Relaxed point defects in CdIn2GeAs4 (I-42m)

Each is one defect in a periodic cell, named by the atoms that it adds and removes. Nearby atoms may have rearranged, and its site needn't be the most stable one. Unless it was free, the lattice is the bulk crystal's, which may come from another functional.

Ge in place of one In atom (As48Cd12Ge13In23, charge +1), relaxed in r2SCAN+rVV10:
96
Lattice="-9.0354 -9.0354 -5.845 9.0354 -9.0354 -5.845 6.0236 -6.0236 11.69" pbc="T T T"
As -1.509 -16.412 -10.214
Ge -0.006 -15.069 -8.771
As 1.342 -16.574 -7.325
As -1.344 -13.559 -7.326
As 4.624 -13.458 -7.244
Cd 3.001 -15.034 -5.88
Ge 0.039 -12.094 -5.867
Ge 6.028 -12.048 -5.833
Cd -9.012 -9.038 -5.821
As 1.418 -19.448 -4.495
As 4.582 -16.651 -4.488
As 7.431 -13.487 -4.451
As -1.421 -10.69 -4.495
As 4.627 -10.604 -4.457
As -4.6 -7.448 -4.457
As 1.404 -7.449 -4.461
As 1.439 -13.471 -4.436
In -0.007 -9.071 -2.955
In -6.038 -9.029 -2.958
In 3.001 -18.054 -2.934
In -0.005 -15.052 -2.907
In 6.003 -15.08 -2.922
In -3.032 -12.051 -2.928
In 9.026 -12.074 -2.92
In 3.036 -12.031 -2.915
In 6.036 -9.029 -2.887
In -3 -6.028 -2.927
In 2.99 -6.035 -2.924
As 4.434 -19.656 -1.41
As 1.592 -16.473 -1.381
As 7.6 -16.501 -1.373
As -1.617 -13.64 -1.387
As 4.431 -13.648 -1.382
As 1.585 -10.463 -1.395
As 7.613 -10.471 -1.379
As -4.46 -10.443 -1.399
As -1.6 -7.652 -1.411
As 4.404 -7.629 -1.391
As 1.587 -4.434 -1.388
Ge 3.046 -21.044 0.018
Cd 5.992 -18.08 0.025
Ge 9.026 -15.075 -0.003
Ge 3 -15.049 0.005
Cd 6.01 -12.058 0.036
Cd 12.033 -12.057 -0.008
Cd -0.013 -12.05 0.001
Ge 2.994 -9.052 0.002
Ge -3.029 -9.043 -0.012
Ge 8.992 -9.005 -0.022
Cd 6.031 -6.054 -0.028
Cd -0.009 -6.046 -0.009
Ge 3.016 -3.035 -0.005
As 4.425 -16.457 1.402
As 10.423 -16.507 1.394
As 1.584 -13.639 1.4
As 7.645 -13.641 1.406
As -1.614 -10.454 1.388
As 4.398 -10.461 1.412
As 1.586 -7.633 1.395
As 7.606 -7.611 1.407
As 4.445 -4.448 1.368
As 1.595 -1.627 1.396
As 7.521 -19.747 1.479
In 3.021 -18.093 2.889
In 0.017 -15.092 2.915
In 12.03 -15.079 2.923
In 6.021 -15.038 2.926
In -3.021 -12.064 2.906
In 9.064 -12.024 2.921
In -0.018 -9.043 2.923
In 6.009 -9.046 2.925
In 3.021 -6.037 2.908
In 9.011 -18.083 2.951
In 2.973 -12.044 2.957
As -1.424 -13.493 4.436
As 7.44 -10.636 4.449
As 1.413 -4.632 4.449
As 1.438 -16.69 4.457
As 7.432 -16.647 4.46
As 4.601 -13.451 4.462
As 10.671 -13.448 4.476
As 1.354 -10.635 4.503
As 4.6 -7.449 4.458
Cd 3.023 -15.072 5.835
Cd 9.043 -15.043 5.841
Ge 6.023 -12.042 5.846
Cd 3.005 -9.046 5.847
Cd 9.02 -9.031 5.84
Ge 6.012 -6.031 5.845
Ge -0.047 -12.101 5.868
As 4.611 -10.625 7.241
As 10.615 -10.641 7.234
As 7.428 -7.445 7.24
As 4.584 -4.625 7.233
In 6.016 -9.025 8.783
As 4.424 -7.604 10.328

In in place of one Ge atom (As48Cd12Ge11In25, charge -1), relaxed in r2SCAN+rVV10:
96
Lattice="-9.0354 -9.0354 -5.845 9.0354 -9.0354 -5.845 6.0236 -6.0236 11.69" pbc="T T T"
Cd 0.008 -18.051 -11.67
As -1.591 -16.47 -10.27
In 0.057 -15.032 -8.806
As 1.513 -16.562 -7.323
As -1.403 -13.48 -7.251
As 4.627 -13.444 -7.251
Cd 3.037 -15.034 -5.859
Ge -0.004 -12.065 -5.85
Ge 6.038 -12.041 -5.872
In 0.005 -18.07 -5.85
Cd -3.021 -15.037 -5.833
Ge -6.033 -12.025 -5.842
Cd 2.975 -9.049 -5.845
As 7.442 -13.496 -4.516
As -4.618 -13.439 -4.46
As 4.579 -10.654 -4.496
As -1.412 -10.642 -4.459
As -4.558 -7.432 -4.517
As 4.591 -16.66 -4.442
As 1.407 -13.476 -4.446
As -7.437 -10.619 -4.443
As 1.411 -7.431 -4.444
In 8.997 -12.064 -2.969
In 6.003 -9.078 -2.96
In -5.994 -8.982 -2.965
In 3.037 -18.115 -2.889
In -0.043 -15.031 -2.889
In 6.018 -15.045 -2.946
In 3.011 -12.061 -2.932
In -3.018 -12.042 -2.915
In 0.001 -9.046 -2.928
In -3.014 -6.025 -2.933
In 3.033 -6.026 -2.924
As 7.537 -10.539 -1.482
As 1.592 -16.477 -1.41
As 7.634 -16.432 -1.405
As 4.411 -13.663 -1.389
As -4.438 -10.433 -1.406
As 1.613 -10.445 -1.392
As -1.604 -7.635 -1.405
As 4.448 -7.625 -1.403
As 1.614 -4.418 -1.404
As 4.47 -19.666 -1.336
As -1.598 -13.597 -1.337
Ge 3.032 -21.094 0.016
Cd 6.048 -18.017 -0.002
Ge -2.999 -15.055 0.021
Ge 2.994 -15.076 -0.012
Ge 9.046 -15.026 -0.005
Cd -5.998 -12.056 0.009
Cd 6.007 -12.061 -0.024
Cd 0.017 -12.012 0.034
Ge -3.028 -9.031 -0.001
Ge 3.032 -9.028 -0.004
Cd 0.019 -6.043 -0.044
As 7.649 -19.626 1.345
As 1.604 -19.668 1.382
As -1.573 -16.481 1.39
As 4.42 -16.464 1.395
As 10.441 -16.447 1.408
As -4.406 -13.645 1.406
As 1.61 -13.64 1.394
As 7.635 -13.618 1.393
As -1.601 -10.424 1.406
As 4.452 -10.435 1.394
As 1.615 -7.608 1.384
As 10.54 -10.539 1.479
As 7.532 -7.533 1.48
In 3.022 -18.084 2.92
In 9.038 -18.063 2.923
In 0.011 -15.054 2.92
In 6.039 -15.046 2.894
In 12.054 -15.044 2.929
In -3.006 -12.036 2.933
In 3.033 -12.032 2.908
In 0.005 -9.006 2.917
In 3.019 -6.004 2.929
In 9.077 -12.068 2.957
In 5.998 -8.989 2.961
As 1.422 -16.662 4.444
As 7.416 -16.663 4.441
As 4.633 -13.451 4.436
As 1.427 -10.615 4.432
As 7.434 -10.635 4.441
As 1.416 -4.579 4.439
As -1.403 -13.456 4.452
As 10.641 -13.494 4.506
As 4.575 -7.42 4.509
Cd 3.05 -15.069 5.803
Ge 0.021 -12.033 5.822
Ge 6.031 -12.036 5.842
Cd 9.043 -9.044 5.821
Cd 2.987 -9.03 5.879
As 4.613 -10.628 7.241
In 6.033 -9.028 8.763
As 4.449 -7.602 10.297
